Relaxed structures from a DFT study of CHCH2OH adsorbed on Ir(111)

They can include metastable forms and reference structures, such as a clean host or a free molecule. Learned potentials proposed many of the starting structures, and made any amorphous part.

A slab (C2H4Ir96O), relaxed in rev-vdW-DF2 with the first 64 atoms held:
103
Lattice="10.9144 0 0 -5.4572 9.4522 0 0 0 27.5" pbc="T T F"
Ir 1.364 0.788 6
Ir 4.093 0.788 6
Ir 6.822 0.788 6
Ir 9.55 0.788 6
Ir 0 3.151 6
Ir 2.729 3.151 6
Ir 5.457 3.151 6
Ir 8.186 3.151 6
Ir -1.364 5.514 6
Ir 1.364 5.514 6
Ir 4.093 5.514 6
Ir 6.822 5.514 6
Ir -2.729 7.877 6
Ir 0 7.877 6
Ir 2.729 7.877 6
Ir 5.457 7.877 6
Ir 0 0 8.228
Ir 2.729 0 8.228
Ir 5.457 0 8.228
Ir 8.186 0 8.228
Ir -1.364 2.363 8.228
Ir 1.364 2.363 8.228
Ir 4.093 2.363 8.228
Ir 6.822 2.363 8.228
Ir -2.729 4.726 8.228
Ir 0 4.726 8.228
Ir 2.729 4.726 8.228
Ir 5.457 4.726 8.228
Ir -4.093 7.089 8.228
Ir -1.364 7.089 8.228
Ir 1.364 7.089 8.228
Ir 4.093 7.089 8.228
Ir 0 1.575 10.456
Ir 2.729 1.575 10.456
Ir 5.457 1.575 10.456
Ir 8.186 1.575 10.456
Ir -1.364 3.938 10.456
Ir 1.364 3.938 10.456
Ir 4.093 3.938 10.456
Ir 6.822 3.938 10.456
Ir -2.729 6.301 10.456
Ir 0 6.301 10.456
Ir 2.729 6.301 10.456
Ir 5.457 6.301 10.456
Ir -4.093 8.665 10.456
Ir -1.364 8.665 10.456
Ir 1.364 8.665 10.456
Ir 4.093 8.665 10.456
Ir 1.364 0.788 12.684
Ir 4.093 0.788 12.684
Ir 6.822 0.788 12.684
Ir 9.55 0.788 12.684
Ir 0 3.151 12.684
Ir 2.729 3.151 12.684
Ir 5.457 3.151 12.684
Ir 8.186 3.151 12.684
Ir -1.364 5.514 12.684
Ir 1.364 5.514 12.684
Ir 4.093 5.514 12.684
Ir 6.822 5.514 12.684
Ir -2.729 7.877 12.684
Ir 0 7.877 12.684
Ir 2.729 7.877 12.684
Ir 5.457 7.877 12.684
Ir 1.364 2.347 14.896
Ir 4.097 2.35 14.894
Ir 9.546 2.349 14.924
Ir 6.828 2.352 14.917
Ir -2.726 4.722 14.896
Ir 0.006 4.723 14.897
Ir 2.732 4.724 14.894
Ir 5.457 4.724 14.899
Ir -4.092 7.088 14.898
Ir -1.355 7.088 14.9
Ir 1.375 7.1 14.907
Ir 4.096 7.101 14.902
Ir -2.726 9.441 14.912
Ir 0.01 9.45 14.898
Ir 2.73 9.444 14.926
Ir 5.453 9.443 14.896
Ir 0.029 1.56 17.078
Ir 2.74 1.562 17.082
Ir 5.447 1.563 17.081
Ir 8.204 1.618 17.105
Ir 1.375 3.912 17.08
Ir 4.106 3.911 17.079
Ir -1.339 3.951 17.077
Ir 6.823 3.955 17.077
Ir 2.743 6.227 17.05
Ir -2.716 6.297 17.081
Ir 0.004 6.287 17.083
Ir 5.476 6.285 17.085
Ir -1.334 8.647 17.082
Ir -4.098 8.651 17.082
Ir 1.381 8.641 17.21
Ir 4.101 8.64 17.2
C 2.743 8.547 18.787
O 8.048 1.52 19.317
H 2.767 7.574 19.313
H 7.096 1.756 19.384
C 8.23 0.168 19.842
H 9.212 0.183 20.342
H 1.991 9.446 20.6

A slab (C2H4Ir96O), relaxed in rev-vdW-DF2 with the first 64 atoms held:
103
Lattice="10.9144 0 0 -5.4572 9.4522 0 0 0 27.5" pbc="T T F"
Ir 1.364 0.788 6
Ir 4.093 0.788 6
Ir 6.822 0.788 6
Ir 9.55 0.788 6
Ir 0 3.151 6
Ir 2.729 3.151 6
Ir 5.457 3.151 6
Ir 8.186 3.151 6
Ir -1.364 5.514 6
Ir 1.364 5.514 6
Ir 4.093 5.514 6
Ir 6.822 5.514 6
Ir -2.729 7.877 6
Ir 0 7.877 6
Ir 2.729 7.877 6
Ir 5.457 7.877 6
Ir 0 0 8.228
Ir 2.729 0 8.228
Ir 5.457 0 8.228
Ir 8.186 0 8.228
Ir -1.364 2.363 8.228
Ir 1.364 2.363 8.228
Ir 4.093 2.363 8.228
Ir 6.822 2.363 8.228
Ir -2.729 4.726 8.228
Ir 0 4.726 8.228
Ir 2.729 4.726 8.228
Ir 5.457 4.726 8.228
Ir -4.093 7.089 8.228
Ir -1.364 7.089 8.228
Ir 1.364 7.089 8.228
Ir 4.093 7.089 8.228
Ir 0 1.575 10.456
Ir 2.729 1.575 10.456
Ir 5.457 1.575 10.456
Ir 8.186 1.575 10.456
Ir -1.364 3.938 10.456
Ir 1.364 3.938 10.456
Ir 4.093 3.938 10.456
Ir 6.822 3.938 10.456
Ir -2.729 6.301 10.456
Ir 0 6.301 10.456
Ir 2.729 6.301 10.456
Ir 5.457 6.301 10.456
Ir -4.093 8.665 10.456
Ir -1.364 8.665 10.456
Ir 1.364 8.665 10.456
Ir 4.093 8.665 10.456
Ir 1.364 0.788 12.684
Ir 4.093 0.788 12.684
Ir 6.822 0.788 12.684
Ir 9.55 0.788 12.684
Ir 0 3.151 12.684
Ir 2.729 3.151 12.684
Ir 5.457 3.151 12.684
Ir 8.186 3.151 12.684
Ir -1.364 5.514 12.684
Ir 1.364 5.514 12.684
Ir 4.093 5.514 12.684
Ir 6.822 5.514 12.684
Ir -2.729 7.877 12.684
Ir 0 7.877 12.684
Ir 2.729 7.877 12.684
Ir 5.457 7.877 12.684
Ir 0.01 0 14.898
Ir 2.736 0.003 14.897
Ir 5.456 -0.001 14.897
Ir -1.357 2.362 14.901
Ir 1.381 2.357 14.914
Ir 4.088 2.366 14.915
Ir 6.821 2.364 14.898
Ir -2.73 4.727 14.897
Ir 0.013 4.718 14.918
Ir 2.743 4.715 14.913
Ir 5.457 4.717 14.9
Ir -4.095 7.09 14.91
Ir -1.367 7.09 14.897
Ir 1.369 7.083 14.9
Ir 4.097 7.081 14.899
Ir 2.733 9.449 14.898
Ir 5.519 1.54 17.067
Ir -0.009 1.558 17.083
Ir 8.204 1.57 17.081
Ir -1.384 3.938 17.081
Ir 6.825 3.931 17.078
Ir 1.314 3.971 17.096
Ir -2.73 6.302 17.081
Ir -0.012 6.321 17.081
Ir 2.74 6.318 17.082
Ir 5.454 6.283 17.084
Ir -4.08 8.675 17.086
Ir -1.356 8.664 17.077
Ir 1.379 8.652 17.081
Ir 4.109 8.656 17.08
Ir 2.747 1.579 17.192
Ir 4.094 3.922 17.2
C 3.349 2.792 18.782
H 1.438 3.953 18.971
H 4.125 2.334 19.418
C 2.239 3.351 19.629
H 1.431 1.613 19.816
H 2.574 4.157 20.305
O 1.554 2.407 20.382
